Relaxed structures: amorphous As19Te48.6Se32.4

A learned potential made each cell by melting and quenching, and set its density. DFT then relaxed only the atoms.

A cell of the glass (As16Se26Te39), relaxed in r2SCAN-D3:
81
Lattice="13.9218 0 0 0 13.9218 0 0 0 13.9218" pbc="T T T"
Te 0.453 8.082 0.252
As 9.359 0.37 0.635
Te 11.765 1.569 0.631
Te 0.768 3.829 0.712
Te 5.904 1.46 0.819
Se 5.786 3.999 1.12
As 8.078 4.767 1.294
Te 3.054 7.656 1.345
Te 0.46 11.917 1.455
Te 10.001 11.862 1.547
Te 10.753 8.36 1.913
Te 6.681 9.878 1.939
Se 1.74 0.006 2.262
Se 11.417 5.933 2.332
Te 4.557 11.709 2.33
Se 11.234 2.701 2.953
Te 8.71 2.801 3.022
Te 5.672 7.149 3.043
As 11.539 13.017 3.374
Se 0.834 5.702 3.526
Se 6.013 13.325 3.612
Se 4.827 4.785 4.069
Se 2.626 2.569 4.279
As 12.592 6.396 4.384
Te 13.123 11.098 4.407
Te 0.704 0.863 4.536
Te 9.73 8.87 4.456
Se 9.722 13.034 4.936
Te 3.078 8.016 5.139
Te 8.5 6.549 5.172
Se 6.403 10.103 5.253
As 1.483 4.375 5.417
Se 11.845 4.461 5.654
Te 7.007 3.329 5.756
As 6.056 12.429 5.857
As 3.679 5.501 6.063
Te 3.48 12.444 6.282
As 10.522 6.085 6.878
As 4.743 9.338 6.852
As 11.095 13.401 6.919
Te 12.132 10.982 6.979
Te 0.956 7.891 7.149
Se 8.823 2.37 7.345
Te 4.694 2.848 7.339
As 8.79 10.723 7.436
Se 0.85 1.86 7.731
Se 5.826 7.355 7.765
As 12.494 2.462 8.264
Se 9.412 12.781 8.517
Te 9.471 4.478 8.681
Se 9.437 8.735 8.719
As 1.502 4.023 8.865
Se 6.779 10.83 8.872
Te 4.075 12.957 9.014
As 7.146 8.512 9.47
Se 13.172 4.327 9.641
Te 2.246 7.543 9.563
Te 5.425 4.061 9.71
Se 3.292 9.936 9.725
Te 12.268 0.497 10.067
Te 12.799 7.567 10.315
Te 1.659 13.243 10.256
Se 12.546 10.111 10.384
Se 10.126 1.623 10.939
Se 6.493 2.02 10.884
Te 2.581 3.245 11.111
As 1.826 10.873 11.403
Te 10.27 7.003 11.458
Te 8.96 13.586 12.029
Te 5.483 12.614 12.223
As 4.771 1.244 12.395
Se 0.593 2.337 12.576
Te 3.826 6.742 12.727
Te 11.595 10.64 12.759
Te 6.532 6.916 12.87
Te 13.192 12.875 12.921
Te 11.085 4.738 12.96
Se 0.196 5.834 13.005
Se 8.695 3.803 13.095
Te 7.018 9.621 13.077
Se 3.372 11.564 13.182

A cell of the glass (As14Se25Te38), relaxed in r2SCAN-D3:
77
Lattice="13.7099 0 0 0 13.7099 0 0 0 13.7099" pbc="T T T"
Se 0.408 6.522 0.042
Te 6.906 13.286 0.192
As 6.264 7.042 0.326
Te 7.319 3.455 0.587
Se 6.01 9.467 0.6
Se 8.638 7.03 0.936
As 10.333 11.024 0.877
As 12.488 7.896 1.146
As 3.746 9.225 1.433
Te 5.728 1.54 1.769
Te 11.711 0.387 2.148
Te 0.233 9.842 2.234
As 9.35 12.932 2.16
Se 11.647 4.018 2.401
Se 2.562 13.513 2.417
Se 5.082 6.521 2.489
Te 2.924 3.767 2.637
Te 9.591 9.287 2.739
As 1.16 1.772 2.772
Te 12.475 6.263 3.242
Te 9.02 3.428 3.366
Se 3.849 10.612 3.42
Te 6.395 11.163 3.838
Se 6.408 3.588 4.321
Te 6.318 7.524 4.444
Te 9.584 11.546 4.434
As 2.676 13.199 4.813
Te 12.509 9.133 5.14
Se 1.308 1.456 5.157
Se 4.911 0.268 5.49
Te 9.524 5.197 5.47
As 1.661 6.049 5.559
Se 13.498 4.563 5.674
As 6.864 5.315 5.849
Te 3.767 4.428 5.903
Se 0.387 10.839 6.11
As 2.332 9.414 6.336
Se 6.158 10.286 6.294
Se 9.843 0.667 6.392
Te 9.011 8.592 7.113
Te 7.816 1.786 7.433
Se 1.49 7.445 7.537
Te 11.664 7.9 7.491
Te 3.695 0.387 7.72
Te 13.283 3.163 7.809
Se 7.074 11.88 7.786
Se 3.232 10.56 8.23
Te 4.196 3.078 8.295
As 11.102 0.211 8.434
Te 9.348 3.84 8.4
Se 11.108 11.544 8.458
As 8.876 10.607 8.865
Se 0.931 0.886 9.419
Te 6.358 6.089 9.506
Se 1.219 10.829 9.518
Te 13.558 5.484 9.584
Te 3.698 5.702 10.149
As 9.535 0.42 10.429
As 1.405 2.771 10.839
Se 1.824 12.654 10.788
Se 9.32 2.794 10.871
Te 9.894 6.905 10.866
Te 6.61 8.297 11.17
Se 13.012 3.817 11.432
Te 3.641 8.236 11.519
Te 5.602 0.395 11.563
Te 0.499 7.823 11.567
Te 5.978 3.088 11.677
Te 11.146 9.151 11.668
Se 11.554 13.694 11.752
Te 8.824 10.796 12.458
Te 1.978 1.482 13.062
Se 9.641 5.577 13.089
Te 3.184 11.045 13.239
Te 3.217 3.893 13.522
Te 11.36 1.829 13.561
Te 0.425 11.319 13.584

A cell of the glass (As16Se27Te40), relaxed in r2SCAN-D3:
83
Lattice="14.0398 0 0 0 14.0398 0 0 0 14.0398" pbc="T T T"
Te 11.683 12.651 0.532
Te 13.542 5.979 0.619
Se 10.742 9.538 0.982
Te 3.6 11.157 1.075
As 9.429 11.539 1.324
Se 12.965 3.021 1.634
Te 1.027 1.616 1.839
Te 6.926 9.035 1.931
Te 8.981 3.299 1.957
As 3.419 5.226 2.065
Se 7.645 1.096 2.161
Te 1.516 7.069 2.304
Te 5.707 12.166 2.64
Te 1.411 11.611 2.656
Se 9.93 6.432 2.899
As 5.825 2.395 2.992
Te 4.145 0.346 3.266
As 10.225 8.815 3.26
Se 10.383 12.38 3.417
Te 11.085 2.68 3.577
Se 2.721 3.557 3.735
As 12.151 6.081 3.748
Te 6.14 6.813 3.694
Se 12.539 8.462 3.947
Te 3.865 8.694 3.921
Se 1.615 10.09 4.685
Te 13.489 13.874 4.92
Se 6.336 2.777 5.368
Te 1.356 4.966 5.458
Se 9.472 11.612 5.507
Te 8.802 2.245 5.942
Se 11.604 5.423 6.147
Te 3.628 12.986 6.145
Te 1.627 0.804 6.313
Te 5.395 5.759 6.268
Te 7.422 12.9 6.289
Te 9.088 5.577 6.383
Se 9.035 8.268 6.433
Se 6.005 10.707 6.46
Te 3.804 8.02 6.657
Te 11.892 13.316 7.213
Te 2.844 3.866 7.538
Te 11.188 8.709 7.703
Se 0.245 6.508 7.829
Te 11.087 1.877 8.186
Se 3.088 11.535 8.311
Se 13.55 2.67 8.598
As 5.44 11.102 8.786
Te 0.015 12.446 8.775
As 2.266 5.99 9.071
Se 5.551 1.096 9.234
As 10.22 10.683 9.155
Te 9.758 4.766 9.309
As 13.059 4.925 9.317
Se 7.283 4.181 9.513
Te 4.957 8.632 9.698
Se 8.142 9.604 9.813
As 7.705 1.829 9.88
Te 2.421 0.459 10.477
Se 0.938 4.9 10.819
Se 8.753 13.006 10.867
As 4.323 2.181 11.037
Se 11.559 10.277 11.104
Te 12.728 12.594 11.154
Te 1.165 8.192 11.387
Se 10.645 3.372 11.472
Te 11.445 7.215 11.687
Te 0.317 1.459 11.883
As 8.063 10.901 11.864
Te 2.178 10.691 12.001
Se 5.723 11.573 12.078
As 4.55 9.473 12.19
As 7.561 2.103 12.4
Te 4.034 5.971 12.634
Se 5.425 1.102 12.868
As 8.584 13.989 13.075
As 13.328 8.213 13.239
Te 10.633 5.108 13.339
Te 6.694 5.478 13.354
Te 7.888 7.909 13.635
Se 10.737 0.83 13.687
Se 0.67 13.974 13.94
Te 2.758 3.873 13.97

A cell of the glass (As16Se27Te40), relaxed in r2SCAN-D3:
83
Lattice="14.0398 0 0 0 14.0398 0 0 0 14.0398" pbc="T T T"
Te 11.624 8.635 0.195
Te 8.751 12.851 0.192
Te 5.06 10.284 0.479
As 2.427 3.138 0.654
As 11.678 2.144 1.101
Te 3.358 0.693 1.221
As 13.281 5.35 1.168
Te 2.795 6.658 1.211
Se 8.544 9.454 1.291
Te 1.047 13.276 1.422
Te 2.645 9.456 1.457
As 5.507 4.182 1.663
Te 12.253 11.251 1.718
Te 7.763 1.369 1.825
Se 12.944 7.541 2.123
Se 11.429 4.249 2.225
As 8.147 11.541 2.541
Se 4.881 6.284 2.702
Se 7.928 7.698 2.714
Te 10.161 1.084 3.021
Se 5.876 11.395 2.963
Se 7.303 3.685 3.128
Te 0.956 2.793 3.72
As 9.973 7.929 4.069
Se 12.394 10.958 4.234
As 0.534 9.918 4.396
Te 2.271 11.927 4.406
Te 4.997 0.357 4.563
Te 13.9 5.171 4.808
Se 2.009 6.542 4.821
Te 13.472 0.816 4.855
Te 8.701 9.767 5.505
Se 10.013 6.061 5.558
Se 4.86 2.605 5.811
Te 5.878 6.193 5.841
Te 8.902 13.45 5.813
Te 4.626 8.628 5.93
Se 1.095 13.412 6.124
Te 6.283 12.814 6.395
Te 12.11 7.452 6.477
Se 9.031 1.766 6.816
Se 2.82 2.598 6.937
As 2.418 7.537 6.969
Te 0.533 9.465 7.018
As 10.073 9.319 7.695
Te 11.641 11.409 7.704
Te 7.636 6.721 8.095
As 10.96 1.488 8.203
Se 3.608 11.842 8.207
Te 1.321 5.167 8.774
Te 7.642 10.351 8.76
Te 11.023 4.022 8.993
Se 6.122 0.6 9.109
Te 3.05 1.67 9.366
Te 0.417 2.553 9.416
Te 8.337 4.384 9.604
As 5.371 6.995 9.567
Te 13.582 7.037 9.63
Se 0.13 13.061 9.565
As 1.835 11.423 9.858
As 5.266 12.333 9.952
Se 5.127 4.63 10.129
Se 10.064 0.381 10.199
Te 12.271 11.229 10.416
Se 10.685 8.969 10.888
Te 8.722 10.484 11.297
Te 6.66 1.592 11.407
As 11.622 1.477 11.641
Se 6.249 7.695 11.629
Te 4.624 9.796 11.641
Te 3.276 12.728 11.686
Te 1.18 7.615 11.922
As 4.581 5.176 12.457
Te 0.245 10.048 12.663
Se 3.883 2.864 12.789
Te 12.024 5.906 12.853
Te 6.3 13.36 12.971
As 0.582 0.302 13.076
Se 12.313 13.658 13.092
Se 10.1 2.398 13.294
Se 0.336 2.719 13.608
Se 6.661 4.967 13.718
Se 9.846 6.557 13.91

A cell of the glass (As14Se25Te38), relaxed in r2SCAN-D3:
77
Lattice="13.7099 0 0 0 13.7099 0 0 0 13.7099" pbc="T T T"
Te 7.002 0.584 0.119
Te 2.814 2.118 0.188
Se 5.913 6.394 0.259
Te 0.625 7.108 0.432
Se 12.787 1.42 0.662
Te 13.698 4.412 0.91
Te 9.988 12.082 1.215
Te 4.133 0.02 1.538
Te 9.034 3.651 1.508
Te 9.988 7.873 1.774
Te 6.232 11.176 1.818
Te 13.124 10.579 1.978
Te 3.926 9.64 2.067
Te 5.064 3.511 2.853
Te 0.729 8.301 2.877
As 10.663 10.242 2.92
Se 3.895 5.798 3.038
Te 10.399 2.114 3.317
Se 7.41 4.451 3.363
Te 2.022 12.956 3.387
Te 7.425 7.618 3.524
Te 8.836 13.591 3.612
Se 0.442 2.336 3.82
Se 11.821 5.294 4.043
Te 0.625 4.914 4.124
Te 7.523 10.277 4.211
As 2.642 1.582 4.508
Te 5.197 6.583 5.186
Te 11.715 12.609 5.202
Te 5.236 13.546 5.367
Se 11.502 8.427 5.534
Te 0.523 11.644 6.066
Te 7.646 0.906 6.219
Se 9.094 5.921 6.217
Se 3.783 10.491 6.237
As 11.484 6.092 6.283
Te 2.855 8.138 6.607
Te 9.436 9.32 6.75
Se 2.052 1.47 6.824
Te 10.816 2.524 7.024
Te 10.352 11.822 7.508
As 4.142 0.669 7.654
Se 5.488 2.689 7.797
As 8.824 4.094 7.774
Te 5.932 10.795 7.75
Se 0.606 8.425 8.025
Te 6.153 6.602 8.435
As 3.652 5.6 8.492
Se 0.223 12.176 8.608
Se 0.058 4.181 8.885
As 2.191 11.037 9.42
As 11.685 3.056 9.482
Se 4.143 3.5 9.623
Se 10.098 4.893 9.694
Te 5.55 9.025 9.751
Se 7.073 13.43 9.903
Se 9.349 10.482 10.157
As 0.792 7.718 10.287
Te 8.142 2.029 10.449
As 11.587 9.779 10.463
Se 2.902 6.495 10.583
Se 0.482 1.272 10.825
As 1.055 3.631 11.008
Te 3.178 12.993 10.966
Te 10.188 13.014 11.172
Se 1.369 9.816 11.367
Se 12.377 11.778 11.682
Se 4.861 11.354 11.983
As 7.145 12.3 12.029
Te 6.035 2.552 12.13
Se 12.905 4.671 12.174
Se 11.152 8.134 12.193
Te 7.826 6.714 12.347
Te 10.834 1.678 12.763
As 0.955 0.443 13.045
As 9.113 8.882 13.224
Te 4.142 8.201 13.459

A cell of the glass (As16Se26Te39), relaxed in r2SCAN-D3:
81
Lattice="13.9218 0 0 0 13.9218 0 0 0 13.9218" pbc="T T T"
As 1.346 12.045 0.103
Te 9.803 7.333 0.41
Te 5.874 7.385 0.43
As 3.374 8.202 0.492
Se 13.805 4.063 0.673
As 0.792 0.441 0.829
As 3.475 4.567 0.949
Te 3.841 11.951 0.947
Te 10.34 2.047 1.219
Se 2.18 6.436 1.651
Se 6.657 2.169 1.804
Te 11.186 12.836 1.81
Te 8.47 5.587 2.075
Se 7.117 10.107 2.136
Se 11.302 10.289 2.266
Te 4.376 1.432 2.615
Te 3.258 9.816 2.58
Se 13.371 13.693 2.739
Se 3.314 3.666 3.176
Te 10.419 3.945 3.212
Se 6.769 12.123 3.225
Se 12.369 6.718 3.483
Te 0.03 8.707 3.699
Te 5.356 7.596 4.327
Te 10.501 10.385 4.711
As 9.062 8.16 4.763
Se 9.634 0.086 4.98
Te 1.945 7.558 5.345
As 8.058 12.18 5.301
Te 6.765 5.497 5.382
As 7.881 1.681 5.524
Te 10.976 6.582 5.625
Te 0.088 4.004 5.74
Te 3.345 11.572 5.762
Se 6.265 13.886 6.004
Se 13.188 12.066 6.189
Te 5.403 9.668 6.364
Te 1.912 2.078 6.545
As 5.317 3.868 6.972
As 12.38 0.243 7.119
Te 8.283 8.781 7.186
Se 10.449 3.119 7.547
Te 1.307 11.202 7.613
Te 0.678 7.969 7.701
As 8.482 1.789 7.92
Te 13.669 5.187 8.178
As 10.22 11.56 8.202
Te 4.055 5.566 8.51
Te 0.407 1.089 8.632
Se 6.924 3.475 8.697
Se 11.817 9.764 8.681
Te 6.037 12.475 8.922
Te 3.656 13.89 8.852
Se 11.314 13.475 9.188
Te 9.296 6.955 9.401
Se 3.211 9.459 9.434
As 2.526 3.631 9.672
Te 11.169 3.222 10.064
Se 8.93 11.046 10.143
Te 6.894 8.6 10.506
Se 4.045 1.924 10.563
As 10.565 9.065 10.589
Te 4.888 10.72 10.93
Se 13.821 11.197 10.852
Te 12.761 7.061 11.249
Te 9.348 1.586 11.355
Te 1.485 8.667 11.537
Se 2.254 4.909 11.746
Te 5.454 6.581 11.69
Se 1.8 12.539 11.741
Te 10.19 5.686 12.083
Se 7.685 3.379 12.278
Se 12.329 11.012 12.493
Se 5.761 0.071 12.702
Se 13.222 0.725 12.892
As 12.161 2.828 13.328
As 5.822 2.353 13.436
As 1.832 3.24 13.463
Te 13.406 8.256 13.606
Te 8.216 10.684 13.691
Te 8.062 13.331 13.762
